Relaxed structures: P4/nmm LaOBr(001) on F-43m GaN(110)

5 cells of LaOBr(001) on 6 of GaN(110), with [2-10] along [001]; the film is strained by +3.0% and −2.9% in the plane and +0.5% along its normal. The learned potential PET-MAD placed the film on the substrate, for up to three pairs of terminations. DFT then relaxed up to 6 Å on each side of the interface, with the rest of the substrate held and the rest of the film rigid, and the same atoms of each slab alone.

The interface (30 Br, 72 Ga, 30 La, 72 N and 30 O atoms), relaxed in r2SCAN+rVV10:
234
Lattice="0 8.993 0 -9.5386 0 0 0 0 53.76" pbc="T T F"
N -9.536 3.362 6.583
N -6.356 3.362 6.583
N -3.177 3.362 6.583
N -9.536 7.858 6.583
N -6.356 7.858 6.583
N -3.177 7.858 6.583
Ga -7.947 2.466 6.811
Ga -4.767 2.466 6.811
Ga -1.588 2.466 6.811
Ga -7.947 6.962 6.811
Ga -4.767 6.962 6.811
Ga -1.588 6.962 6.811
Ga -9.537 0.015 8.141
Ga -6.357 0.015 8.141
Ga -3.177 0.015 8.141
Ga -9.537 4.512 8.141
Ga -6.357 4.512 8.141
Ga -3.177 4.512 8.141
N -7.947 1.116 8.181
N -4.768 1.116 8.181
N -1.588 1.116 8.181
N -7.947 5.612 8.181
N -4.768 5.612 8.181
N -1.588 5.612 8.181
Ga -7.948 2.258 9.793
Ga -4.768 2.258 9.793
Ga -1.589 2.258 9.793
N -6.358 3.382 9.766
N -3.179 3.382 9.766
N 0.001 3.382 9.766
Ga -7.948 6.754 9.793
Ga -4.768 6.754 9.793
Ga -1.589 6.754 9.793
N -6.358 7.878 9.766
N -3.179 7.878 9.766
N 0.001 7.878 9.766
Ga -6.359 0 11.359
Ga -3.179 0 11.359
Ga 0 0 11.359
N -7.949 1.124 11.359
N -4.769 1.124 11.359
N -1.59 1.124 11.359
Ga -6.359 4.497 11.359
Ga -3.179 4.497 11.359
Ga 0 4.497 11.359
N -7.949 5.621 11.359
N -4.769 5.621 11.359
N -1.59 5.621 11.359
Ga -7.949 2.248 12.949
Ga -4.769 2.248 12.949
Ga -1.59 2.248 12.949
N -6.359 3.372 12.949
N -3.179 3.372 12.949
N 0 3.372 12.949
Ga -7.949 6.745 12.949
Ga -4.769 6.745 12.949
Ga -1.59 6.745 12.949
N -6.359 7.869 12.949
N -3.179 7.869 12.949
N 0 7.869 12.949
Ga -6.359 0 14.539
Ga -3.179 0 14.539
Ga 0 0 14.539
N -7.949 1.124 14.539
N -4.769 1.124 14.539
N -1.59 1.124 14.539
Ga -6.359 4.497 14.539
Ga -3.179 4.497 14.539
Ga 0 4.497 14.539
N -7.949 5.621 14.539
N -4.769 5.621 14.539
N -1.59 5.621 14.539
Ga -7.949 2.248 16.128
Ga -4.769 2.248 16.128
Ga -1.59 2.248 16.128
N -6.359 3.372 16.128
N -3.179 3.372 16.128
N 0 3.372 16.128
Ga -7.949 6.745 16.128
Ga -4.769 6.745 16.128
Ga -1.59 6.745 16.128
N -6.359 7.869 16.128
N -3.179 7.869 16.128
N 0 7.869 16.128
Ga -6.359 0 17.718
Ga -3.179 0 17.718
Ga 0 0 17.718
N -7.949 1.124 17.718
N -4.769 1.124 17.718
N -1.59 1.124 17.718
Ga -6.359 4.497 17.718
Ga -3.179 4.497 17.718
Ga 0 4.497 17.718
N -7.949 5.621 17.718
N -4.769 5.621 17.718
N -1.59 5.621 17.718
Ga -7.949 2.245 19.305
Ga -4.765 2.249 19.305
Ga -1.593 2.246 19.307
N -6.358 3.365 19.295
N -3.178 3.375 19.307
N -0.001 3.366 19.299
Ga -7.95 6.749 19.297
Ga -4.769 6.741 19.309
Ga -1.588 6.743 19.31
N -6.357 7.866 19.299
N -3.179 7.862 19.301
N -0.002 7.869 19.304
Ga -6.351 0.01 20.866
Ga -3.18 0 20.873
Ga -0.004 0.009 20.882
N -7.949 1.124 20.886
N -4.762 1.131 20.886
N -1.594 1.127 20.889
Ga -6.361 4.502 20.86
Ga -3.178 4.508 20.887
Ga 0.001 4.504 20.865
N -7.949 5.628 20.869
N -4.772 5.625 20.896
N -1.586 5.63 20.9
Ga -7.958 2.252 22.509
Ga -4.756 2.267 22.511
Ga -1.595 2.255 22.517
N -6.362 3.342 22.456
N -3.171 3.373 22.494
N -0.005 3.358 22.474
Ga -4.769 6.739 22.536
Ga -7.948 6.777 22.479
Ga -1.583 6.761 22.53
N -3.183 7.841 22.483
N -6.349 7.862 22.476
N -0.001 7.873 22.495
Ga -6.359 0.233 23.836
Ga -3.18 0.2 23.848
Ga -9.537 4.724 23.828
Ga -6.365 4.69 23.815
Ga -0.008 0.199 23.923
Ga -3.156 4.679 23.924
N -7.94 5.618 23.997
N -7.952 1.127 24.079
N -4.759 1.116 24.06
N -1.604 1.119 24.068
N -4.772 5.563 24.085
N -1.577 5.635 24.108
Br -2.427 3.537 26.716
Br -4.174 7.276 26.812
Br -0.243 8.8 26.792
Br -6.144 1.787 26.946
Br -7.986 5.276 27.019
La -3.26 0.847 28.397
La -8.93 2.616 28.421
La -5.146 4.438 28.425
La -1.335 6.225 28.379
La -7.036 8.035 28.449
O -1.328 1.73 29.543
O -8.014 0.829 29.629
O -4.179 2.646 29.614
O -7.05 3.527 29.649
O -0.4 4.42 29.589
O -3.228 5.337 29.571
O -6.076 6.24 29.625
O -8.972 7.134 29.607
O -2.272 8.032 29.58
O -5.132 8.939 29.622
La -6.09 1.741 30.824
La -2.274 3.533 30.788
La -8.017 5.333 30.792
La -4.171 7.134 30.801
La -0.387 8.924 30.797
Br -3.234 0.837 32.293
Br -8.957 2.635 32.293
Br -5.141 4.434 32.293
Br -1.326 6.232 32.293
Br -7.049 8.031 32.293
Br -6.096 1.735 34.335
Br -2.281 3.534 34.335
Br -8.004 5.332 34.335
Br -4.189 7.131 34.335
Br -0.373 8.93 34.335
La -3.235 0.836 35.834
La -8.958 2.635 35.834
La -5.143 4.433 35.834
La -1.327 6.232 35.834
La -7.05 8.03 35.834
O -8.003 0.836 37.035
O -1.328 1.736 37.029
O -4.188 2.635 37.035
O -7.052 3.535 37.029
O -0.372 4.433 37.035
O -3.236 5.333 37.029
O -6.095 6.232 37.035
O -8.959 7.132 37.029
O -2.28 8.031 37.035
O -5.144 8.931 37.029
La -6.095 1.737 38.229
La -2.28 3.536 38.229
La -8.003 5.335 38.229
La -4.188 7.133 38.229
La -0.372 8.932 38.229
Br -3.234 0.837 39.728
Br -8.957 2.635 39.728
Br -5.141 4.434 39.728
Br -1.326 6.232 39.728
Br -7.049 8.031 39.728
Br -6.096 1.735 41.769
Br -2.281 3.534 41.769
Br -8.004 5.332 41.769
Br -4.189 7.131 41.769
Br -0.373 8.93 41.769
La -3.237 0.838 43.263
La -8.96 2.637 43.263
La -5.145 4.436 43.263
La -1.33 6.234 43.263
La -7.053 8.033 43.263
O -8 0.837 44.47
O -1.325 1.738 44.462
O -4.185 2.636 44.47
O -7.048 3.536 44.462
O -0.369 4.434 44.47
O -3.233 5.335 44.462
O -6.092 6.233 44.47
O -8.956 7.133 44.462
O -2.277 8.031 44.47
O -5.14 8.932 44.462
La -6.096 1.736 45.661
La -2.28 3.535 45.661
La -8.004 5.334 45.661
La -4.188 7.132 45.661
La -0.373 8.931 45.661
Br -3.237 0.837 47.255
Br -8.96 2.636 47.255
Br -5.144 4.434 47.255
Br -1.329 6.233 47.255
Br -7.052 8.032 47.255

The strained slab of P4/nmm LaOBr(001) alone (30 Br, 30 La and 30 O atoms), relaxed in r2SCAN+rVV10:
90
Lattice="0 8.993 0 -9.5386 0 0 0 0 33.6" pbc="T T F"
Br -6.089 1.741 6.583
Br -2.275 3.539 6.583
Br -7.998 5.338 6.583
Br -4.182 7.137 6.583
Br -0.366 8.935 6.583
La -3.228 0.842 8.174
La -8.951 2.641 8.174
La -5.136 4.44 8.174
La -1.319 6.238 8.174
La -7.043 8.037 8.173
O -7.997 0.841 9.372
O -1.319 1.741 9.362
O -4.181 2.64 9.372
O -7.043 3.54 9.362
O -0.366 4.439 9.371
O -3.228 5.338 9.362
O -6.089 6.237 9.371
O -8.951 7.137 9.362
O -2.274 8.036 9.371
O -5.135 8.936 9.362
La -6.09 1.742 10.562
La -2.275 3.54 10.562
La -7.998 5.339 10.562
La -4.182 7.137 10.562
La -0.367 8.936 10.562
Br -3.229 0.841 12.063
Br -8.952 2.64 12.063
Br -5.136 4.439 12.063
Br -1.321 6.237 12.063
Br -7.044 8.036 12.063
Br -6.091 1.74 14.105
Br -2.276 3.538 14.105
Br -7.999 5.337 14.105
Br -4.184 7.136 14.105
Br -0.368 8.934 14.105
La -3.23 0.841 15.604
La -8.953 2.639 15.604
La -5.138 4.438 15.604
La -1.322 6.237 15.604
La -7.045 8.035 15.604
O -7.998 0.841 16.805
O -1.323 1.741 16.799
O -4.183 2.64 16.805
O -7.047 3.54 16.799
O -0.367 4.438 16.805
O -3.231 5.338 16.799
O -6.09 6.237 16.805
O -8.954 7.137 16.799
O -2.275 8.036 16.805
O -5.139 8.935 16.799
La -6.09 1.742 17.999
La -2.275 3.541 17.999
La -7.998 5.339 17.999
La -4.183 7.138 17.999
La -0.367 8.937 17.999
Br -3.229 0.841 19.498
Br -8.952 2.64 19.498
Br -5.136 4.439 19.498
Br -1.321 6.237 19.498
Br -7.044 8.036 19.498
Br -6.091 1.74 21.539
Br -2.276 3.538 21.539
Br -7.999 5.337 21.539
Br -4.184 7.136 21.539
Br -0.368 8.934 21.539
La -3.232 0.843 23.033
La -8.955 2.642 23.033
La -5.14 4.44 23.033
La -1.325 6.239 23.033
La -7.048 8.038 23.033
O -7.995 0.842 24.24
O -1.32 1.742 24.232
O -4.18 2.64 24.24
O -7.043 3.541 24.232
O -0.364 4.439 24.24
O -3.228 5.34 24.232
O -6.088 6.238 24.24
O -8.951 7.138 24.232
O -2.272 8.036 24.24
O -5.135 8.937 24.232
La -6.091 1.741 25.431
La -2.275 3.54 25.431
La -7.999 5.338 25.431
La -4.183 7.137 25.431
La -0.368 8.936 25.431
Br -3.232 0.842 27.025
Br -8.955 2.641 27.025
Br -5.139 4.439 27.025
Br -1.324 6.238 27.025
Br -7.047 8.036 27.025
